Relaxed structures from a DFT study of B on C's site next to O on C's site in SiC (P63mc); 4H polytype, on the hexagonal site of C and the quasi-cubic site of C

They can include metastable forms, forms that only their symmetry keeps from distorting, and reference structures, such as a clean host or a free molecule. Many lattices were held, and may come from another functional. Learned potentials proposed many of the starting structures, and made any amorphous part.

A supercell with the defect (1 B, 78 C, 1 O and 80 Si atoms, net moment 1 μB), relaxed in HSE06:
160
Lattice="-6.1558 10.6622 0 7.6948 -2.6655 -10.0772 -12.3116 -5.3311 0" pbc="T T T"
Si -3.079 -5.334 -10.074
Si 0.007 0.002 -10.072
Si -7.698 2.667 -10.074
Si -1.537 2.664 -10.074
Si 1.543 2.668 -10.075
Si 1.523 7.988 -10.067
C -6.167 -5.305 -8.187
C -3.068 -5.303 -8.185
C -7.694 -2.664 -8.19
C -4.62 -2.664 -8.189
C -1.542 -2.653 -8.191
C 1.517 -2.665 -8.191
C 4.564 -2.676 -8.184
C -9.216 -0.02 -8.186
C -6.154 -0.002 -8.188
C -3.08 -0.005 -8.191
C 0.004 0.003 -8.184
C 3.078 -0.002 -8.185
C -7.666 2.663 -8.185
C -4.609 2.661 -8.19
C -1.546 2.65 -8.186
C 1.54 2.669 -8.184
C -6.16 5.332 -8.188
C -3.091 5.324 -8.188
C -0.035 5.294 -8.182
B -10.799 2.651 -8.112
Si -0.016 -3.554 -7.561
Si -6.164 -3.549 -7.56
Si -3.075 -3.543 -7.559
Si -7.693 -0.897 -7.56
Si -4.619 -0.892 -7.56
Si -1.538 -0.884 -7.56
Si 1.537 -0.89 -7.559
Si 4.623 -0.891 -7.573
Si -6.146 1.777 -7.558
Si -3.081 1.766 -7.561
Si 0.001 1.777 -7.56
Si 3.08 1.779 -7.563
Si -7.702 4.44 -7.56
Si -4.629 4.435 -7.561
Si -1.566 4.414 -7.565
Si 1.541 4.452 -7.572
Si -3.119 7.101 -7.569
Si -0.074 7.068 -7.624
Si -4.617 -6.184 -7.541
Si -9.203 1.761 -7.541
O -12.721 1.546 -5.787
C -7.67 -6.257 -5.672
C -9.233 -3.553 -5.665
C -6.163 -3.557 -5.661
C -3.073 -3.533 -5.662
C -7.7 -0.892 -5.661
C -4.622 -0.894 -5.664
C -1.536 -0.88 -5.664
C 1.54 -0.89 -5.663
C -10.793 -0.844 -5.672
C -6.134 1.773 -5.66
C -3.081 1.765 -5.664
C 0.002 1.782 -5.664
C -7.692 4.447 -5.659
C -4.63 4.434 -5.664
C -1.573 4.41 -5.666
C -6.172 7.109 -5.664
C -3.127 7.096 -5.668
C -9.156 1.769 -5.634
C -10.746 4.512 -5.634
Si -6.145 -5.327 -5.027
Si -7.693 -2.664 -5.037
Si -4.62 -2.666 -5.04
Si -1.542 -2.653 -5.039
Si -9.224 0.011 -5.028
Si -6.156 0 -5.04
Si -3.083 -0.007 -5.041
Si 0.003 0.005 -5.039
Si 3.081 -0.006 -5.042
Si -1.549 2.643 -5.039
Si -7.654 2.674 -5.024
Si -4.61 2.659 -5.038
Si 1.535 2.675 -5.043
Si -10.552 2.791 -4.961
Si -6.161 5.334 -5.039
Si -3.105 5.317 -5.038
Si -0.055 5.264 -5.046
Si -9.211 5.363 -5.024
Si -4.646 7.998 -5.039
Si -1.631 7.984 -5.047
C -9.229 -5.332 -3.157
C -10.771 -2.659 -3.157
C -12.318 0.025 -3.182
C -3.081 -0.002 -3.153
C 0.001 0.002 -3.152
C -13.833 2.648 -3.182
C -1.538 2.667 -3.155
C -3.082 5.329 -3.151
C -7.694 8.001 -3.151
C -4.616 7.996 -3.154
C -7.696 -2.666 -3.148
C -4.619 -2.666 -3.149
C -9.234 0.001 -3.144
C -6.157 -0.001 -3.149
C -10.741 2.684 -3.106
C -7.676 2.672 -3.135
C -4.612 2.665 -3.147
C -12.312 5.331 -3.144
C -9.221 5.343 -3.135
C -6.152 5.334 -3.147
Si -10.771 -4.44 -2.519
Si -7.693 -4.441 -2.515
Si -12.311 -1.776 -2.53
Si -9.231 -1.775 -2.515
Si -6.156 -1.777 -2.519
Si -3.078 -1.777 -2.521
Si -13.858 0.884 -2.519
Si -10.765 0.898 -2.524
Si -7.69 0.893 -2.516
Si -4.617 0.887 -2.52
Si -1.542 0.889 -2.521
Si -15.389 3.555 -2.529
Si -12.299 3.556 -2.523
Si -9.205 3.57 -2.497
Si -6.144 3.559 -2.51
Si -3.076 3.551 -2.517
Si -10.767 6.221 -2.515
Si -7.687 6.228 -2.512
Si -4.617 6.222 -2.517
Si -6.155 8.886 -2.519
C -10.772 -4.441 -0.63
C -12.311 -1.772 -0.633
C -9.233 -1.776 -0.623
C -6.158 -1.777 -0.623
C -13.849 0.889 -0.629
C -10.775 0.888 -0.63
C -7.697 0.892 -0.622
C -4.623 0.889 -0.623
C -1.553 0.893 -0.64
C -15.383 3.553 -0.633
C -12.311 3.552 -0.629
C -9.221 3.558 -0.607
C -6.148 3.558 -0.616
C -3.076 3.556 -0.623
C -13.85 6.22 -0.623
C -10.771 6.218 -0.621
C -7.691 6.218 -0.617
C -4.613 6.22 -0.623
C -9.236 8.883 -0.623
C -6.157 8.872 -0.638
Si -7.698 -2.667 0
Si -12.312 -0.001 -0.001
Si -9.236 0.001 -0.003
Si -6.163 -0.001 -0.004
Si -3.084 0 -0.009
Si -13.85 2.665 0
Si -10.77 2.665 -0.005
Si -4.614 2.665 0
Si -1.538 2.663 0
Si -12.313 5.329 -0.002
Si -3.078 5.33 -0.001
Si -10.777 7.994 -0.003
Si -7.696 7.994 -0.007
Si -4.618 7.999 0
